Relaxed surfaces of Zr15VO32 (P1)

Miller indices refer to the conventional cell with roughly a = 5.3 Å, b = 10.4 Å, c = 10.8 Å, alpha = 99.6°, beta = 90.1°, gamma = 90.2°. A slab's termination, or an adsorbate's site, needn't be the most stable one. Unless it was free, the lattice is the bulk crystal's, which may come from another functional.

A (1-22) slab with H2O added as an adsorbate (H2O97V3Zr45, net moment 3 μB), relaxed in r2SCAN+U with the first 48 atoms held:
147
Lattice="13.6443 0 0 -6.3585 13.0457 0 0 0 23.8144" pbc="T T F"
O 3.986 5.897 6.243
O 10.773 5.838 6.294
O 0.848 12.292 6.305
O -6.046 12.427 6.284
O 5.445 1.707 6.749
O 12.267 1.816 6.729
O 0.143 5.052 6.711
O 2.244 8.299 6.733
O -3.064 11.537 6.695
O 6.959 5.015 6.75
O 9.032 8.244 6.79
O 3.688 11.76 6.884
Zr 2.221 6.04 7.125
Zr -1.01 12.515 7.133
O 9.076 3.822 7.221
Zr 9.034 5.997 7.178
Zr 5.822 12.622 7.193
O 1.689 1.553 7.335
O 2.326 3.939 7.277
O -1.513 8.062 7.306
O 5.306 8.107 7.341
O -0.9 10.449 7.28
O 5.9 10.509 7.269
O 8.53 1.343 7.446
Zr 0.285 3.131 7.447
Zr -2.927 9.621 7.437
Zr 3.875 9.772 7.417
Zr 7.092 3.076 7.452
Zr 3.639 2.397 7.67
Zr 10.521 2.455 7.736
Zr -1.435 6.035 7.701
Zr 5.368 6.053 7.67
Zr 0.478 8.943 7.656
Zr 7.248 8.946 7.698
Zr -4.659 12.539 7.684
V 1.986 12.607 7.669
O 5.134 3.807 8.214
O 1.911 10.379 8.205
O -1.698 3.856 8.263
O -4.902 10.351 8.253
O 3.79 0.432 8.36
O 0.631 7.004 8.366
O 7.405 6.981 8.401
O 10.85 0.634 8.519
O 3.446 6.225 8.705
O 0.263 12.728 8.658
O 7.1 12.779 8.739
O 10.245 6.21 8.757
O 7.332 3.242 9.42
O 0.528 3.352 9.433
O -2.669 9.792 9.435
O 4.134 9.866 9.4
O 3.343 2.66 9.765
O 0.153 9.213 9.79
O 6.966 9.174 9.789
O 10.124 2.815 9.874
O -1.145 5.883 9.918
O 2.446 12.334 9.93
O 5.634 5.763 9.955
O -4.36 12.31 9.97
Zr 5.352 3.577 10.291
Zr -4.615 10.098 10.34
Zr 2.177 10.165 10.284
Zr -1.457 3.641 10.367
Zr 10.316 0.72 10.529
O 5.514 1.562 10.491
Zr 7.164 7.128 10.541
O 9.114 8.038 10.548
O 2.36 8.121 10.508
Zr 3.54 0.591 10.554
O 12.364 1.648 10.6
Zr 0.386 7.184 10.564
Zr 6.892 0.049 10.739
O 8.552 5.326 10.716
Zr 3.671 6.564 10.728
O -1.455 12.106 10.712
Zr 0.03 0.081 10.766
O 1.719 5.62 10.801
Zr -3.066 6.583 10.811
O 5.316 12.16 10.787
V 8.443 3.605 10.948
Zr 1.849 3.57 11.03
Zr 5.458 10.162 10.965
Zr -1.367 10.13 11.096
O 8.378 1.444 11.29
O 5.249 7.891 11.343
O 1.619 1.392 11.389
O 3.872 4.487 11.546
O -1.567 7.936 11.481
O 7.482 11.05 11.497
O 10.949 4.681 11.612
O 0.695 11.011 11.575
O 6.721 3.812 11.856
O -3.3 10.386 11.893
O 3.53 10.355 11.908
O -0.056 3.887 11.951
O 3.833 0.887 12.593
O 10.631 1.015 12.556
O 7.414 7.299 12.554
O 0.649 7.552 12.615
O 6.633 0.237 12.86
O 13.421 0.22 12.904
O 8.962 3.372 12.873
O 10.081 6.712 12.872
O 3.507 6.753 12.902
O 2.136 3.318 13.145
O 5.744 9.818 13.065
O -1.169 10.061 13.315
Zr 5.492 7.635 13.518
Zr 8.731 1.226 13.563
Zr 3.601 4.767 13.634
Zr 10.379 4.783 13.595
Zr 7.184 11.295 13.576
Zr 1.917 1.109 13.671
Zr -1.291 7.686 13.748
Zr 0.561 11.329 13.68
O 8.452 9.615 13.816
Zr 0.137 4.06 13.924
Zr 7.044 4.132 13.865
Zr 3.831 10.581 13.889
O 2.461 12.2 13.862
O -1.283 5.687 14.03
O 5.555 5.664 14.021
V 8.595 7.685 14.027
Zr -3.278 10.373 14.02
O -4.581 12.091 14.009
Zr 11.845 1.203 14.133
Zr 5.132 1.252 14.138
O 4.922 3.283 14.105
O 11.783 3.278 14.053
O 1.819 9.803 14.148
Zr 1.874 7.687 14.181
O 7.167 2.223 14.545
O 8.604 5.294 14.535
O 1.842 5.487 14.538
O 5.43 11.945 14.513
O 0.306 2.117 14.617
O -3.097 8.426 14.586
O 3.996 8.617 14.612
O 10.08 1.353 15.014
O 7.217 7.69 14.984
O 3.346 1.147 15.058
O 0.122 7.857 15.104
O -0.544 12.419 15.098
H -1.288 11.923 15.568
O -2.68 11.229 15.776
H -3.131 12.053 16.002

A (1-22) slab with NH3 added as an adsorbate (H3NO96V3Zr45, net moment 3 μB), relaxed in r2SCAN+U with the first 48 atoms held:
148
Lattice="13.6443 0 0 -6.3585 13.0457 0 0 0 23.8144" pbc="T T F"
O 3.986 5.897 6.243
O 10.773 5.838 6.294
O 0.848 12.292 6.305
O -6.046 12.427 6.284
O 5.445 1.707 6.749
O 12.267 1.816 6.729
O 0.143 5.052 6.711
O 2.244 8.299 6.733
O -3.064 11.537 6.695
O 6.959 5.015 6.75
O 9.032 8.244 6.79
O 3.688 11.76 6.884
Zr 2.221 6.04 7.125
Zr -1.01 12.515 7.133
O 9.076 3.822 7.221
Zr 9.034 5.997 7.178
Zr 5.822 12.622 7.193
O 1.689 1.553 7.335
O 2.326 3.939 7.277
O -1.513 8.062 7.306
O 5.306 8.107 7.341
O -0.9 10.449 7.28
O 5.9 10.509 7.269
O 8.53 1.343 7.446
Zr 0.285 3.131 7.447
Zr -2.927 9.621 7.437
Zr 3.875 9.772 7.417
Zr 7.092 3.076 7.452
Zr 3.639 2.397 7.67
Zr 10.521 2.455 7.736
Zr -1.435 6.035 7.701
Zr 5.368 6.053 7.67
Zr 0.478 8.943 7.656
Zr 7.248 8.946 7.698
Zr -4.659 12.539 7.684
V 1.986 12.607 7.669
O 5.134 3.807 8.214
O 1.911 10.379 8.205
O -1.698 3.856 8.263
O -4.902 10.351 8.253
O 3.79 0.432 8.36
O 0.631 7.004 8.366
O 7.405 6.981 8.401
O 10.85 0.634 8.519
O 3.446 6.225 8.705
O 0.263 12.728 8.658
O 7.1 12.779 8.739
O 10.245 6.21 8.757
O 7.326 3.243 9.422
O 0.52 3.327 9.444
O -2.673 9.801 9.425
O 4.144 9.856 9.404
O 3.323 2.66 9.772
O 0.167 9.196 9.78
O 6.986 9.189 9.783
O 10.108 2.808 9.881
O -1.153 5.857 9.906
O 2.452 12.335 9.902
O 5.634 5.76 9.969
O -4.361 12.334 9.98
Zr 5.322 3.578 10.3
Zr -4.618 10.105 10.328
Zr 2.204 10.158 10.278
Zr -1.475 3.649 10.374
Zr 10.305 0.714 10.526
O 5.505 1.555 10.481
Zr 7.172 7.134 10.533
O 2.353 8.124 10.545
O 9.139 8.057 10.533
Zr 3.534 0.614 10.553
Zr 0.389 7.15 10.578
Zr 6.889 0.05 10.728
O 12.334 1.645 10.653
O 1.725 5.607 10.738
Zr 3.678 6.549 10.734
O -1.463 12.11 10.745
O 5.344 12.153 10.749
Zr 0.021 0.093 10.766
O 8.516 5.352 10.755
Zr -3.074 6.576 10.803
V 8.413 3.608 10.954
Zr -1.316 10.104 11.011
Zr 5.484 10.171 10.973
Zr 1.811 3.596 11.091
O 8.364 1.419 11.288
O 5.272 7.903 11.332
O 1.603 1.432 11.445
O -1.567 7.888 11.438
O 0.714 11.026 11.544
O 7.518 11.049 11.502
O 3.85 4.47 11.562
O 10.894 4.706 11.619
O 6.704 3.767 11.853
O -0.106 3.908 11.93
O -3.248 10.411 11.897
O 3.545 10.394 11.911
O 7.462 7.494 12.52
O 10.568 0.818 12.579
O 3.799 0.974 12.596
O 0.656 7.347 12.649
O 3.527 6.783 12.842
O 6.646 0.208 12.886
O 13.443 0.169 12.901
O 8.913 3.316 12.859
O 10.037 6.763 12.972
O -1.037 9.848 13.113
O 5.784 9.859 13.065
O 2.004 3.51 13.305
Zr 5.543 7.668 13.49
Zr 8.671 1.152 13.563
Zr 10.28 4.77 13.621
Zr 0.445 11.29 13.633
Zr 7.251 11.299 13.59
Zr 1.872 1.166 13.702
Zr 3.682 4.818 13.72
Zr -1.248 7.654 13.741
O 8.613 9.764 13.817
O 11.638 3.169 13.942
Zr 7.021 4.021 13.893
O 5.657 5.684 13.922
Zr -3.002 10.589 13.886
Zr 3.798 10.601 13.889
Zr -0.139 3.926 13.977
V 8.679 7.904 13.95
O 2.365 12.161 13.993
O 4.94 3.27 14.138
O -1.415 5.626 14.107
O 1.797 9.78 14.134
O -4.464 12.159 14.067
Zr 11.769 1.051 14.159
Zr 5.038 1.168 14.159
Zr 1.977 7.685 14.194
O -1.33 11.984 14.538
O 0.145 1.994 14.639
O 7.105 2.095 14.588
O -2.919 8.685 14.579
O 4.039 8.661 14.579
O 5.454 11.934 14.561
O 8.585 5.048 14.673
O 7.343 7.764 14.95
O 10.03 1.298 15.033
O 2.55 5.851 15.007
O 3.271 1.306 15.079
O 0.154 7.755 15.105
H 1.324 5.08 16.073
N 0.405 4.618 16.175
H -0.236 5.336 16.498
H 0.472 3.888 16.875

A (1-22) slab with NH3 added as an adsorbate (H3NO96V3Zr45, net moment 3 μB), relaxed in r2SCAN+U with the first 48 atoms held:
148
Lattice="13.6443 0 0 -6.3585 13.0457 0 0 0 23.8144" pbc="T T F"
O 0.066 7.87 6.243
O 3.256 1.308 6.264
O 10.038 1.355 6.303
O 7.324 7.747 6.322
O 7.1 2.133 6.749
O 0.259 2.166 6.696
O 8.59 5.066 6.675
O 3.986 8.638 6.713
O -2.938 8.742 6.7
O 1.833 5.477 6.766
O 5.413 11.936 6.777
O -1.342 11.977 6.765
Zr 1.815 7.678 7.134
Zr 5.013 1.17 7.16
Zr 11.789 1.184 7.164
O -4.493 12.15 7.237
O 4.901 3.258 7.293
O 11.733 3.26 7.321
O -1.318 5.671 7.254
O 5.581 5.668 7.331
V 8.649 7.9 7.32
O 1.769 9.767 7.285
O 2.365 12.165 7.34
Zr 7.02 4.044 7.444
Zr 0.088 4.084 7.416
Zr -3.038 10.618 7.423
Zr 3.781 10.583 7.439
O 8.561 9.758 7.468
Zr -1.362 7.69 7.623
Zr 1.84 1.165 7.657
Zr 3.592 4.767 7.686
Zr 10.334 4.769 7.676
Zr 0.422 11.312 7.694
Zr 7.206 11.31 7.688
Zr 8.67 1.165 7.766
Zr 5.479 7.644 7.806
O 2.105 3.357 8.216
O 5.748 9.843 8.25
O 10.102 6.795 8.286
O -1.052 9.89 8.255
O 6.618 0.208 8.425
O 13.441 0.206 8.365
O 3.492 6.746 8.411
O 8.937 3.343 8.477
O 3.772 0.909 8.724
O 10.592 0.899 8.735
O 0.589 7.447 8.699
O 7.426 7.45 8.751
O -0.088 3.929 9.393
O -3.276 10.424 9.431
O 3.541 10.383 9.426
O 6.704 3.8 9.487
O 10.898 4.72 9.687
O 3.862 4.512 9.793
O 0.687 11.041 9.791
O 7.503 11.058 9.797
O 1.579 1.407 9.934
O -1.605 7.916 9.914
O 8.349 1.44 10.017
O 5.249 7.889 9.968
Zr 1.832 3.584 10.312
Zr -1.337 10.131 10.32
Zr 5.48 10.171 10.333
V 8.407 3.623 10.36
Zr 0.009 0.093 10.54
Zr -3.091 6.584 10.509
O 5.333 12.151 10.541
Zr 6.886 0.056 10.588
O 8.518 5.37 10.567
O 1.712 5.618 10.588
Zr 3.664 6.572 10.581
O -1.48 12.12 10.634
O 12.325 1.65 10.659
Zr 3.516 0.632 10.763
Zr 10.291 0.71 10.771
O 5.492 1.57 10.814
Zr 7.164 7.137 10.764
Zr 0.366 7.163 10.752
O 2.335 8.135 10.765
O 9.114 8.07 10.757
Zr -1.498 3.652 10.948
Zr -4.631 10.131 11.003
Zr 2.198 10.188 11.028
Zr 5.323 3.579 11.06
O 2.454 12.32 11.321
O 10.104 2.809 11.437
O 5.629 5.768 11.388
O -1.172 5.862 11.411
O -4.366 12.326 11.357
O 6.972 9.196 11.548
O 3.321 2.674 11.558
O 0.167 9.225 11.56
O 0.469 3.297 11.872
O 7.317 3.251 11.909
O -2.685 9.803 11.931
O 4.146 9.834 11.931
O 10.229 6.237 12.544
O 3.466 6.32 12.615
O 0.288 12.738 12.641
O 7.096 12.824 12.571
O 10.803 0.574 12.761
O 0.599 7.009 12.937
O 7.388 6.979 12.92
O 3.767 0.479 12.97
O -1.708 3.869 13.069
O -4.905 10.39 13.092
O 1.928 10.457 13.134
O 5.124 3.798 13.159
Zr 10.456 2.414 13.561
Zr -1.478 6.044 13.639
Zr 0.458 8.979 13.647
Zr 7.245 8.962 13.642
Zr 5.369 6.035 13.677
Zr -4.694 12.571 13.664
Zr 3.614 2.447 13.758
O 2.249 4.014 13.849
V 1.984 12.454 13.785
O 8.555 1.396 13.933
Zr 7.146 3.022 13.884
Zr 0.247 3.153 13.852
Zr -2.932 9.633 13.914
Zr 3.904 9.736 13.904
O -1.501 8.091 14.032
O 1.674 1.587 14.073
O 9.093 3.875 14.065
Zr 9.011 5.995 14.118
Zr 2.183 6.06 14.132
O 5.322 8.086 14.071
O -0.862 10.491 14.125
O 5.901 10.507 14.068
Zr -1.064 12.576 14.077
Zr 5.8 12.644 14.11
O 9.034 8.275 14.529
O 3.72 11.759 14.458
O 5.538 1.608 14.557
O 12.217 1.775 14.562
O 6.95 5.014 14.604
O 0.112 5.068 14.629
O 2.232 8.321 14.552
O -3.056 11.581 14.6
O 10.747 5.884 15.035
O 0.924 12.332 15.05
O 7.576 12.433 15.048
O 3.935 5.827 15.088
H 3.894 4.128 15.942
N 3.71 3.115 16.03
H 4.466 2.679 16.544
H 2.856 3.011 16.564

A (1-22) slab with NH3 added as an adsorbate (H3NO96V3Zr45, net moment 3 μB), relaxed in r2SCAN+U with the first 48 atoms held:
148
Lattice="13.6443 0 0 -6.3585 13.0457 0 0 0 23.8144" pbc="T T F"
O 3.986 5.897 6.243
O 10.773 5.838 6.294
O 0.848 12.292 6.305
O -6.046 12.427 6.284
O 5.445 1.707 6.749
O 12.267 1.816 6.729
O 0.143 5.052 6.711
O 2.244 8.299 6.733
O -3.064 11.537 6.695
O 6.959 5.015 6.75
O 9.032 8.244 6.79
O 3.688 11.76 6.884
Zr 2.221 6.04 7.125
Zr -1.01 12.515 7.133
O 9.076 3.822 7.221
Zr 9.034 5.997 7.178
Zr 5.822 12.622 7.193
O 1.689 1.553 7.335
O 2.326 3.939 7.277
O -1.513 8.062 7.306
O 5.306 8.107 7.341
O -0.9 10.449 7.28
O 5.9 10.509 7.269
O 8.53 1.343 7.446
Zr 0.285 3.131 7.447
Zr -2.927 9.621 7.437
Zr 3.875 9.772 7.417
Zr 7.092 3.076 7.452
Zr 3.639 2.397 7.67
Zr 10.521 2.455 7.736
Zr -1.435 6.035 7.701
Zr 5.368 6.053 7.67
Zr 0.478 8.943 7.656
Zr 7.248 8.946 7.698
Zr -4.659 12.539 7.684
V 1.986 12.607 7.669
O 5.134 3.807 8.214
O 1.911 10.379 8.205
O -1.698 3.856 8.263
O -4.902 10.351 8.253
O 3.79 0.432 8.36
O 0.631 7.004 8.366
O 7.405 6.981 8.401
O 10.85 0.634 8.519
O 3.446 6.225 8.705
O 0.263 12.728 8.658
O 7.1 12.779 8.739
O 10.245 6.21 8.757
O 7.34 3.234 9.419
O 0.517 3.337 9.434
O -2.69 9.788 9.422
O 4.146 9.856 9.409
O 3.339 2.647 9.762
O 0.169 9.197 9.77
O 6.968 9.183 9.798
O 10.123 2.814 9.878
O -1.156 5.852 9.903
O 2.457 12.333 9.899
O 5.633 5.773 9.955
O -4.364 12.313 9.961
Zr 5.342 3.58 10.303
Zr -4.632 10.11 10.335
Zr 2.205 10.155 10.283
Zr -1.468 3.65 10.375
Zr 3.531 0.589 10.544
Zr 10.31 0.716 10.532
O 5.504 1.562 10.538
Zr 0.374 7.156 10.548
O 12.346 1.651 10.645
Zr 7.157 7.132 10.552
O 2.356 8.119 10.556
O 9.12 8.06 10.57
Zr 6.899 0.047 10.726
O 8.55 5.367 10.722
Zr 3.67 6.541 10.75
O -1.446 12.101 10.686
Zr 0.023 0.091 10.763
O 1.711 5.616 10.768
Zr -3.09 6.57 10.798
O 5.331 12.16 10.777
V 8.451 3.627 10.942
Zr 1.855 3.579 11.035
Zr -1.325 10.111 10.999
Zr 5.471 10.169 10.997
O 8.378 1.411 11.292
O 1.6 1.409 11.384
O -1.609 7.904 11.402
O 5.242 7.88 11.38
O 3.861 4.492 11.523
O 0.713 11.026 11.537
O 7.497 11.072 11.509
O 10.913 4.704 11.628
O 6.75 3.839 11.814
O -0.067 3.918 11.937
O 3.542 10.394 11.917
O -3.263 10.463 11.881
O 3.754 0.786 12.592
O 10.602 0.908 12.582
O 7.437 7.388 12.553
O 0.581 7.481 12.588
O 8.939 3.325 12.84
O 6.657 0.199 12.88
O 13.477 0.223 12.938
O 3.511 6.708 12.949
O 10.097 6.783 13.004
O 2.123 3.334 13.144
O 5.773 9.834 13.084
O -1.078 9.874 13.088
Zr 5.513 7.62 13.543
Zr 8.703 1.155 13.58
Zr 10.339 4.755 13.642
Zr 0.44 11.283 13.63
Zr 7.224 11.317 13.609
Zr 1.86 1.167 13.678
Zr 3.603 4.744 13.735
Zr -1.364 7.693 13.697
O 8.576 9.755 13.739
O 4.966 3.184 13.804
Zr 7.036 4.028 13.852
Zr 0.089 4.102 13.912
Zr -3.037 10.632 13.876
Zr 3.802 10.575 13.904
O 11.732 3.254 14.021
V 8.668 7.908 13.958
O 2.377 12.16 14
Zr 5.051 1.149 14.089
Zr 11.815 1.185 14.149
O 5.593 5.641 14.074
O -1.341 5.674 14.067
Zr 1.796 7.67 14.145
O 1.782 9.765 14.081
O -4.501 12.152 14.155
O 1.703 5.502 14.499
O 5.445 11.949 14.535
O -1.319 11.975 14.548
O 7.124 2.123 14.587
O 0.271 2.157 14.641
O 8.607 5.053 14.647
O 4.014 8.63 14.612
O -2.979 8.736 14.589
O 10.065 1.335 15.032
O 7.343 7.78 14.974
O 3.306 1.372 15.063
O 0.055 7.873 15.069
H 3.417 3.118 15.965
N 3.609 4.128 16.027
H 4.493 4.238 16.511
H 2.886 4.565 16.586

A (1-22) slab with NH3 added as an adsorbate (H3NO96V3Zr45, net moment 3 μB), relaxed in r2SCAN+U with the first 48 atoms held:
148
Lattice="13.6443 0 0 -6.3585 13.0457 0 0 0 23.8144" pbc="T T F"
O 3.986 5.897 6.243
O 10.773 5.838 6.294
O 0.848 12.292 6.305
O -6.046 12.427 6.284
O 5.445 1.707 6.749
O 12.267 1.816 6.729
O 0.143 5.052 6.711
O 2.244 8.299 6.733
O -3.064 11.537 6.695
O 6.959 5.015 6.75
O 9.032 8.244 6.79
O 3.688 11.76 6.884
Zr 2.221 6.04 7.125
Zr -1.01 12.515 7.133
O 9.076 3.822 7.221
Zr 9.034 5.997 7.178
Zr 5.822 12.622 7.193
O 1.689 1.553 7.335
O 2.326 3.939 7.277
O -1.513 8.062 7.306
O 5.306 8.107 7.341
O -0.9 10.449 7.28
O 5.9 10.509 7.269
O 8.53 1.343 7.446
Zr 0.285 3.131 7.447
Zr -2.927 9.621 7.437
Zr 3.875 9.772 7.417
Zr 7.092 3.076 7.452
Zr 3.639 2.397 7.67
Zr 10.521 2.455 7.736
Zr -1.435 6.035 7.701
Zr 5.368 6.053 7.67
Zr 0.478 8.943 7.656
Zr 7.248 8.946 7.698
Zr -4.659 12.539 7.684
V 1.986 12.607 7.669
O 5.134 3.807 8.214
O 1.911 10.379 8.205
O -1.698 3.856 8.263
O -4.902 10.351 8.253
O 3.79 0.432 8.36
O 0.631 7.004 8.366
O 7.405 6.981 8.401
O 10.85 0.634 8.519
O 3.446 6.225 8.705
O 0.263 12.728 8.658
O 7.1 12.779 8.739
O 10.245 6.21 8.757
O 0.504 3.337 9.436
O 7.326 3.257 9.431
O -2.689 9.76 9.415
O 4.155 9.883 9.4
O 3.324 2.653 9.761
O 0.183 9.205 9.767
O 6.962 9.165 9.785
O 2.455 12.385 9.83
O 10.138 2.832 9.895
O -1.147 5.849 9.895
O 5.626 5.766 9.95
O -4.363 12.29 9.978
Zr 5.335 3.578 10.293
Zr 2.216 10.175 10.266
Zr -1.47 3.642 10.377
Zr -4.631 10.103 10.364
Zr 3.517 0.588 10.539
Zr 10.325 0.736 10.53
O 5.492 1.574 10.503
Zr 7.133 7.126 10.519
O 2.358 8.131 10.525
Zr 0.377 7.163 10.562
O 9.087 8.034 10.607
Zr 6.902 0.088 10.711
O 12.365 1.641 10.657
O 8.55 5.338 10.736
Zr 3.654 6.562 10.724
O -1.454 12.122 10.701
Zr 0.014 0.029 10.806
O 1.712 5.609 10.773
Zr -3.06 6.603 10.782
O 5.328 12.167 10.792
Zr 1.824 3.559 11.031
V 8.424 3.618 10.971
Zr -1.317 10.124 10.962
Zr 5.494 10.173 11.011
O 8.38 1.46 11.294
O 5.233 7.905 11.337
O 1.57 1.38 11.379
O -1.568 7.904 11.38
O 3.852 4.486 11.533
O 7.503 11.002 11.526
O 0.748 11.1 11.492
O 10.934 4.75 11.645
O 6.709 3.827 11.86
O -0.081 3.92 11.948
O -3.233 10.393 11.882
O 3.541 10.418 11.896
O 3.76 0.868 12.572
O 10.595 0.998 12.568
O 7.324 7.146 12.573
O 0.63 7.503 12.606
O 6.637 0.28 12.879
O 8.938 3.401 12.913
O 3.468 6.731 12.89
O 13.481 0.137 13.015
O 10.167 6.874 12.998
O -0.982 9.894 13.015
O 2.097 3.293 13.127
O 5.743 9.8 13.096
Zr 5.383 7.639 13.53
Zr 8.695 1.24 13.59
Zr 3.569 4.739 13.629
Zr 10.391 4.815 13.617
Zr 0.47 11.339 13.581
Zr 1.829 1.083 13.658
O 8.62 9.327 13.663
V 8.578 7.63 13.826
Zr -1.268 7.745 13.752
Zr 7.193 11.203 13.817
Zr 0.103 4.081 13.929
Zr 6.993 4.131 13.869
Zr -2.873 10.637 13.887
Zr 3.763 10.619 13.884
O 2.373 12.217 13.946
O 4.9 3.231 13.984
O 11.727 3.29 14.046
O -4.454 11.996 14.025
Zr 5.006 1.183 14.115
Zr 11.812 1.18 14.137
O 5.489 5.644 14.077
O -1.311 5.698 14.067
O 1.754 9.808 14.063
Zr 1.862 7.697 14.17
O 8.566 5.442 14.473
O 1.816 5.455 14.533
O -1.301 11.979 14.517
O 5.3 11.987 14.454
O 0.246 2.132 14.608
O 7.138 2.24 14.592
O 3.909 8.632 14.606
O -2.642 8.895 14.753
O 3.254 1.229 15.041
O 10.058 1.366 15.032
O 6.949 7.844 14.987
O 0.152 7.838 15.121
H 6.981 8.745 15.428
N 7.247 10.48 15.819
H 8.104 10.291 16.324
H 6.563 10.807 16.49

A (1-22) slab with NH3 added as an adsorbate (H3NO96V3Zr45, net moment 3 μB), relaxed in r2SCAN+U with the first 48 atoms held:
148
Lattice="13.6443 0 0 -6.3585 13.0457 0 0 0 23.8144" pbc="T T F"
O 3.986 5.897 6.243
O 10.773 5.838 6.294
O 0.848 12.292 6.305
O -6.046 12.427 6.284
O 5.445 1.707 6.749
O 12.267 1.816 6.729
O 0.143 5.052 6.711
O 2.244 8.299 6.733
O -3.064 11.537 6.695
O 6.959 5.015 6.75
O 9.032 8.244 6.79
O 3.688 11.76 6.884
Zr 2.221 6.04 7.125
Zr -1.01 12.515 7.133
O 9.076 3.822 7.221
Zr 9.034 5.997 7.178
Zr 5.822 12.622 7.193
O 1.689 1.553 7.335
O 2.326 3.939 7.277
O -1.513 8.062 7.306
O 5.306 8.107 7.341
O -0.9 10.449 7.28
O 5.9 10.509 7.269
O 8.53 1.343 7.446
Zr 0.285 3.131 7.447
Zr -2.927 9.621 7.437
Zr 3.875 9.772 7.417
Zr 7.092 3.076 7.452
Zr 3.639 2.397 7.67
Zr 10.521 2.455 7.736
Zr -1.435 6.035 7.701
Zr 5.368 6.053 7.67
Zr 0.478 8.943 7.656
Zr 7.248 8.946 7.698
Zr -4.659 12.539 7.684
V 1.986 12.607 7.669
O 5.134 3.807 8.214
O 1.911 10.379 8.205
O -1.698 3.856 8.263
O -4.902 10.351 8.253
O 3.79 0.432 8.36
O 0.631 7.004 8.366
O 7.405 6.981 8.401
O 10.85 0.634 8.519
O 3.446 6.225 8.705
O 0.263 12.728 8.658
O 7.1 12.779 8.739
O 10.245 6.21 8.757
O 7.328 3.245 9.423
O 0.509 3.332 9.436
O -2.684 9.778 9.417
O 4.152 9.864 9.407
O 3.335 2.657 9.764
O 0.175 9.192 9.769
O 6.973 9.176 9.794
O 10.124 2.818 9.88
O -1.152 5.849 9.903
O 2.454 12.342 9.902
O 5.63 5.773 9.961
O -4.36 12.308 9.961
Zr 5.347 3.576 10.296
Zr -4.638 10.112 10.341
Zr 2.212 10.165 10.278
Zr -1.476 3.642 10.379
Zr 3.53 0.59 10.541
Zr 10.307 0.723 10.527
O 5.504 1.564 10.5
O 2.357 8.123 10.544
Zr 7.162 7.131 10.552
Zr 0.378 7.15 10.555
O 9.121 8.053 10.585
Zr 6.894 0.055 10.726
O 12.347 1.647 10.662
O 8.54 5.348 10.735
Zr 3.67 6.562 10.735
O -1.445 12.111 10.695
Zr 0.018 0.065 10.778
O 1.724 5.61 10.769
Zr -3.082 6.567 10.799
O 5.321 12.166 10.774
Zr 1.834 3.565 11.027
V 8.426 3.613 10.967
Zr -1.317 10.112 10.985
Zr 5.49 10.18 11.001
O 8.364 1.436 11.283
O 1.588 1.395 11.38
O -1.593 7.895 11.408
O 5.252 7.898 11.366
O 3.866 4.49 11.546
O 0.714 11.033 11.528
O 7.491 11.064 11.498
O 10.919 4.706 11.636
O -3.233 10.475 11.846
O 6.715 3.816 11.856
O -0.073 3.918 11.945
O 3.548 10.398 11.908
O 3.779 0.89 12.579
O 10.578 0.928 12.569
O 7.425 7.336 12.564
O 0.604 7.447 12.606
O 6.641 0.216 12.874
O 8.931 3.335 12.857
O 3.517 6.751 12.911
O 13.473 0.18 12.975
O 10.107 6.773 13.002
O 2.108 3.329 13.132
O 5.777 9.835 13.101
O -1.066 9.864 13.08
Zr 5.494 7.64 13.521
Zr 8.68 1.174 13.573
Zr 10.345 4.749 13.647
Zr 3.603 4.757 13.639
O 8.618 9.703 13.588
Zr 0.432 11.298 13.617
Zr 1.858 1.15 13.676
Zr -1.336 7.683 13.708
Zr 7.221 11.285 13.704
Zr -3.024 10.609 13.838
Zr 0.102 4.081 13.923
Zr 7.021 4.057 13.899
V 8.687 7.894 13.921
Zr 3.778 10.594 13.891
O 4.905 3.252 14.044
O 11.74 3.257 14.017
O 2.353 12.172 13.992
Zr 5.021 1.16 14.135
Zr 11.793 1.175 14.13
O -1.32 5.667 14.08
O 5.575 5.674 14.063
O 1.769 9.765 14.069
O -4.466 12.117 14.11
Zr 1.828 7.675 14.165
O 1.837 5.476 14.548
O -1.326 11.984 14.531
O 5.336 11.983 14.494
O 0.261 2.146 14.629
O 7.104 2.135 14.575
O 4.005 8.639 14.621
O -2.966 8.727 14.596
O 8.609 5.064 14.66
O 10.044 1.357 15.02
O 7.382 7.836 14.99
O 3.271 1.286 15.06
O 0.081 7.856 15.081
H 7.316 9.557 15.952
N 7.315 10.583 15.984
H 6.505 10.887 16.513
H 8.143 10.873 16.493
